Relaxed crystal structures

AgBi2Te4 (R-3m), relaxed in LDA:
{"group": "R-3m", "cell": {"a": 4.285, "c": 38.7}, "sites": [["Ag", "3a", 0, 0, 0], ["Bi", "6c", 0, 0, 0.4231], ["Te", "6c", 0, 0, 0.1358], ["Te", "6c", 0, 0, 0.2951]]}

NaBi2Te4 (R-3m), relaxed in r2SCAN+rVV10:
{"group": "R-3m", "cell": {"a": 4.334, "c": 42.604}, "sites": [["Na", "3a", 0, 0, 0], ["Bi", "6c", 0, 0, 0.4258], ["Te", "6c", 0, 0, 0.1347], ["Te", "6c", 0, 0, 0.2866]]}

Na3Bi4Te8 (P-3m1), relaxed in r2SCAN+rVV10:
{"group": "P-3m1", "cell": {"a": 4.398, "c": 29.254}, "sites": [["Na", "1a", 0, 0, 0], ["Na", "2d", "1/3", "2/3", 0.2606], ["Bi", "2d", "1/3", "2/3", 0.8699], ["Bi", "2c", 0, 0, 0.3931], ["Te", "2d", "1/3", "2/3", 0.0674], ["Te", "2c", 0, 0, 0.1926], ["Te", "2d", "1/3", "2/3", 0.6727], ["Te", "2d", "1/3", "2/3", 0.4535]]}

Na5Bi6Te12 (R-3m), relaxed in r2SCAN+rVV10:
{"group": "R-3m", "cell": {"a": 4.419, "c": 132.699}, "sites": [["Na", "3a", 0, 0, 0], ["Na", "6c", 0, 0, 0.3904], ["Na", "6c", 0, 0, 0.7809], ["Bi", "6c", 0, 0, 0.6952], ["Bi", "6c", 0, 0, 0.0856], ["Bi", "6c", 0, 0, 0.4767], ["Te", "6c", 0, 0, 0.3481], ["Te", "6c", 0, 0, 0.0423], ["Te", "6c", 0, 0, 0.7385], ["Te", "6c", 0, 0, 0.4326], ["Te", "6c", 0, 0, 0.1289], ["Te", "6c", 0, 0, 0.8232]]}

K5Bi6Te12 (R-3m), relaxed in r2SCAN+rVV10:
{"group": "R-3m", "cell": {"a": 4.489, "c": 142.589}, "sites": [["K", "3a", 0, 0, 0], ["K", "6c", 0, 0, 0.3912], ["K", "6c", 0, 0, 0.7825], ["Bi", "6c", 0, 0, 0.6956], ["Bi", "6c", 0, 0, 0.0868], ["Bi", "6c", 0, 0, 0.4788], ["Te", "6c", 0, 0, 0.3498], ["Te", "6c", 0, 0, 0.0414], ["Te", "6c", 0, 0, 0.741], ["Te", "6c", 0, 0, 0.4327], ["Te", "6c", 0, 0, 0.1324], ["Te", "6c", 0, 0, 0.8242]]}

Rb6Bi7Te14 (P-3m1), relaxed in r2SCAN+rVV10:
{"group": "P-3m1", "cell": {"a": 4.523, "c": 57.555}, "sites": [["Rb", "2d", "1/3", "2/3", 0.9256], ["Rb", "2c", 0, 0, 0.2231], ["Rb", "2d", "1/3", "2/3", 0.3719], ["Bi", "1a", 0, 0, 0], ["Bi", "2d", "1/3", "2/3", 0.1488], ["Bi", "2d", "1/3", "2/3", 0.7025], ["Bi", "2c", 0, 0, 0.4481], ["Te", "2d", "1/3", "2/3", 0.0307], ["Te", "2c", 0, 0, 0.1181], ["Te", "2d", "1/3", "2/3", 0.8206], ["Te", "2d", "1/3", "2/3", 0.2668], ["Te", "2c", 0, 0, 0.3282], ["Te", "2d", "1/3", "2/3", 0.584], ["Te", "2d", "1/3", "2/3", 0.4778]]}

K3Na3Bi7Te14 (P3m1), relaxed in r2SCAN+rVV10:
{"group": "P3m1", "cell": {"a": 4.46, "c": 53.714}, "sites": [["Bi", "1a", 0, 0, 0], ["Te", "1b", "1/3", "2/3", 0.0333], ["K", "1c", "2/3", "1/3", 0.0772], ["Te", "1a", 0, 0, 0.1211], ["Bi", "1b", "1/3", "2/3", 0.1544], ["Te", "1c", "2/3", "1/3", 0.1881], ["Na", "1a", 0, 0, 0.2244], ["Te", "1b", "1/3", "2/3", 0.2605], ["Bi", "1c", "2/3", "1/3", 0.2942], ["Te", "1a", 0, 0, 0.3276], ["K", "1b", "1/3", "2/3", 0.3715], ["Te", "1c", "2/3", "1/3", 0.4157], ["Bi", "1a", 0, 0, 0.4507], ["Te", "1b", "1/3", "2/3", 0.4831], ["Te", "1c", "2/3", "1/3", 0.532], ["Bi", "1a", 0, 0, 0.5643], ["Te", "1b", "1/3", "2/3", 0.5997], ["Na", "1c", "2/3", "1/3", 0.6358], ["Te", "1a", 0, 0, 0.6721], ["Bi", "1b", "1/3", "2/3", 0.7057], ["Te", "1c", "2/3", "1/3", 0.7391], ["K", "1a", 0, 0, 0.783], ["Te", "1b", "1/3", "2/3", 0.8269], ["Bi", "1c", "2/3", "1/3", 0.8602], ["Te", "1a", 0, 0, 0.8939], ["Na", "1b", "1/3", "2/3", 0.9301], ["Te", "1c", "2/3", "1/3", 0.9663]]}

K3Na3Bi7Te14 (Pm), relaxed in r2SCAN+rVV10:
{"group": "Pm", "cell": {"a": 7.787, "b": 4.486, "c": 53.43, "beta": 90.64}, "sites": [["Bi", "1a", 0, 0, 0], ["Bi", "1b", 0.5, 0.5, 0], ["Te", "1a", 0.3356, 0, 0.0333], ["Te", "1b", 0.8356, 0.5, 0.0333], ["K", "1a", 0.672, 0, 0.0772], ["K", "1b", 0.172, 0.5, 0.0772], ["Te", "1a", 0.0084, 0, 0.121], ["Te", "1b", 0.5084, 0.5, 0.121], ["Bi", "1a", 0.344, 0, 0.1543], ["Bi", "1b", 0.8441, 0.5, 0.1543], ["Te", "1a", 0.6797, 0, 0.1879], ["Te", "1b", 0.1797, 0.5, 0.1879], ["Na", "1a", 0.0155, 0, 0.2241], ["Na", "1b", 0.5158, 0.5, 0.2241], ["Te", "1a", 0.3515, 0, 0.2603], ["Te", "1b", 0.8518, 0.5, 0.2603], ["Bi", "1a", 0.687, 0, 0.2939], ["Bi", "1b", 0.1875, 0.5, 0.2939], ["Te", "1a", 0.0222, 0, 0.327], ["Te", "1b", 0.5236, 0.5, 0.3273], ["K", "1a", 0.3553, 0, 0.3709], ["K", "1b", 0.8629, 0.5, 0.3712], ["Te", "1a", 0.6925, 0, 0.4154], ["Te", "1b", 0.1983, 0.5, 0.4147], ["Bi", "1a", 1.0088, 0, 0.4463], ["Bi", "1b", 0.5422, 0.5, 0.452], ["Te", "1a", 0.3906, 0, 0.487], ["Te", "1b", 0.8679, 0.5, 0.4809], ["Te", "1a", 0.608, 0, 0.5288], ["Te", "1b", 0.1308, 0.5, 0.534], ["Bi", "1a", -0.0106, 0, 0.5679], ["Bi", "1b", 0.4546, 0.5, 0.5637], ["Te", "1a", 0.3004, 0, 0.6002], ["Te", "1b", 0.799, 0.5, 0.6001], ["Na", "1a", 0.652, 0, 0.6363], ["Na", "1b", 0.1314, 0.5, 0.6363], ["Te", "1a", -0.0221, 0, 0.6729], ["Te", "1b", 0.4763, 0.5, 0.6722], ["Bi", "1a", 0.3136, 0, 0.706], ["Bi", "1b", 0.8119, 0.5, 0.7062], ["Te", "1a", 0.6482, 0, 0.7395], ["Te", "1b", 0.1485, 0.5, 0.7393], ["K", "1a", -0.0148, 0, 0.7832], ["K", "1b", 0.4844, 0.5, 0.7833], ["Te", "1a", 0.3211, 0, 0.8272], ["Te", "1b", 0.8212, 0.5, 0.8271], ["Bi", "1a", 0.6568, 0, 0.8604], ["Bi", "1b", 0.1567, 0.5, 0.8604], ["Te", "1a", -0.0076, 0, 0.894], ["Te", "1b", 0.4925, 0.5, 0.894], ["Na", "1a", 0.3284, 0, 0.9302], ["Na", "1b", 0.8283, 0.5, 0.9302], ["Te", "1a", 0.6643, 0, 0.9664], ["Te", "1b", 0.1643, 0.5, 0.9664]]}

K3Na3Bi7Te14 (R-3), relaxed in r2SCAN+rVV10:
{"group": "R-3", "cell": {"a": 11.748, "c": 47.581}, "sites": [["K", "18f", 0.28, 0.8597, -0.0001], ["Na", "18f", 0.2835, 0.8583, 0.5], ["Bi", "6c", 0, 0, 0.7543], ["Bi", "18f", 0.2926, 0.8646, 0.7555], ["Bi", "18f", 0.7075, 0.1365, 0.7537], ["Te", "6c", 0, 0, 0.3826], ["Te", "18f", 0.2845, 0.8562, 0.3832], ["Te", "18f", 0.7135, 0.1463, 0.3836], ["Te", "6c", 0, 0, 0.1263], ["Te", "18f", 0.2865, 0.8543, 0.1261], ["Te", "18f", 0.7137, 0.143, 0.126]]}

Li6Bi7Te14 (P-3m1), relaxed in r2SCAN+rVV10:
{"group": "P-3m1", "cell": {"a": 4.348, "c": 49.086}, "sites": [["Li", "2d", "1/3", "2/3", 0.9275], ["Li", "2c", 0, 0, 0.2178], ["Li", "2d", "1/3", "2/3", 0.3642], ["Bi", "1a", 0, 0, 0], ["Bi", "2d", "1/3", "2/3", 0.1448], ["Bi", "2d", "1/3", "2/3", 0.7104], ["Bi", "2c", 0, 0, 0.4353], ["Te", "2d", "1/3", "2/3", 0.0381], ["Te", "2c", 0, 0, 0.1065], ["Te", "2d", "1/3", "2/3", 0.8173], ["Te", "2d", "1/3", "2/3", 0.251], ["Te", "2c", 0, 0, 0.3272], ["Te", "2d", "1/3", "2/3", 0.6051], ["Te", "2d", "1/3", "2/3", 0.4715]]}

Li6Bi7Te14 (P2/m), relaxed in r2SCAN+rVV10:
{"group": "P2/m", "cell": {"a": 7.571, "b": 4.374, "c": 48.876, "beta": 90.59}, "sites": [["Bi", "1a", 0, 0, 0], ["Bi", "1e", 0.5, 0.5, 0], ["Te", "2m", 0.336, 0, 0.0381], ["Te", "2n", 0.836, 0.5, 0.0381], ["Li", "2m", 0.6712, 0, 0.0724], ["Li", "2n", 0.1715, 0.5, 0.0723], ["Te", "2m", 0.0067, 0, 0.1066], ["Te", "2n", 0.5066, 0.5, 0.1066], ["Bi", "2m", 0.3425, 0, 0.1447], ["Bi", "2n", 0.8428, 0.5, 0.1447], ["Te", "2m", 0.6787, 0, 0.1827], ["Te", "2n", 0.1786, 0.5, 0.1828], ["Li", "2m", 0.0125, 0, 0.2171], ["Li", "2n", 0.5152, 0.5, 0.217], ["Te", "2m", 0.3498, 0, 0.2511], ["Te", "2n", 0.8498, 0.5, 0.2514], ["Bi", "2m", 0.6836, 0, 0.2895], ["Bi", "2n", 0.1865, 0.5, 0.2893], ["Te", "2m", 0.0198, 0, 0.327], ["Te", "2n", 0.5231, 0.5, 0.3279], ["Li", "2m", 0.3354, 0, 0.3615], ["Li", "2n", 0.869, 0.5, 0.3622], ["Te", "2m", 0.7058, 0, 0.3969], ["Te", "2n", 0.2052, 0.5, 0.395], ["Bi", "2m", 0.0211, 0, 0.4334], ["Bi", "2n", 0.5405, 0.5, 0.4374], ["Te", "2m", 0.386, 0, 0.4768], ["Te", "2n", 0.873, 0.5, 0.4705]]}

Li6Bi7Te14 (R-3), relaxed in r2SCAN+rVV10:
{"group": "R-3", "cell": {"a": 11.515, "c": 21.138}, "sites": [["Li", "18f", 0.2814, 0.8572, -0.0001], ["Bi", "3b", 0, 0, 0.5], ["Bi", "18f", 0.2922, 0.8636, 0.4983], ["Te", "6c", 0, 0, 0.2552], ["Te", "18f", 0.2849, 0.8562, 0.255], ["Te", "18f", 0.7163, 0.1431, 0.2553]]}

Na5Bi6Te12 (P2/m), relaxed in r2SCAN+rVV10:
{"group": "P2/m", "cell": {"a": 7.72, "b": 4.453, "c": 44.019, "beta": 94.06}, "sites": [["Na", "1a", 0, 0, 0], ["Na", "1e", 0.5, 0.5, 0], ["Te", "2m", 0.3511, 0, 0.0443], ["Te", "2n", 0.8511, 0.5, 0.0444], ["Bi", "2m", 0.701, 0, 0.0855], ["Bi", "2n", 0.2011, 0.5, 0.0855], ["Te", "2m", 0.051, 0, 0.1266], ["Te", "2n", 0.551, 0.5, 0.1267], ["Na", "2m", 0.4017, 0, 0.171], ["Na", "2n", 0.9025, 0.5, 0.171], ["Te", "2m", 0.7532, 0, 0.2152], ["Te", "2n", 0.2534, 0.5, 0.2155], ["Bi", "2m", 0.1025, 0, 0.2566], ["Bi", "2n", 0.6039, 0.5, 0.2565], ["Te", "2m", 0.4519, 0, 0.2973], ["Te", "2n", 0.9543, 0.5, 0.2981], ["Na", "2m", 0.7948, 0, 0.3418], ["Na", "2n", 0.3127, 0.5, 0.3422], ["Te", "2m", 0.1597, 0, 0.3869], ["Te", "2n", 0.6623, 0.5, 0.386], ["Bi", "2m", 0.4877, 0, 0.4259], ["Bi", "2n", 0.0196, 0.5, 0.4315], ["Te", "2m", 0.8809, 0, 0.4746], ["Te", "2n", 0.3593, 0.5, 0.4675]]}

Na5Bi6Te12 (P-3m1), relaxed in r2SCAN+rVV10:
{"group": "P-3m1", "cell": {"a": 4.423, "c": 44.264}, "sites": [["Na", "1a", 0, 0, 0], ["Na", "2d", "1/3", "2/3", 0.1709], ["Na", "2d", "1/3", "2/3", 0.658], ["Bi", "2d", "1/3", "2/3", 0.9146], ["Bi", "2c", 0, 0, 0.2564], ["Bi", "2d", "1/3", "2/3", 0.4287], ["Te", "2d", "1/3", "2/3", 0.0443], ["Te", "2c", 0, 0, 0.1266], ["Te", "2d", "1/3", "2/3", 0.7848], ["Te", "2d", "1/3", "2/3", 0.2974], ["Te", "2c", 0, 0, 0.3859], ["Te", "2d", "1/3", "2/3", 0.5319]]}
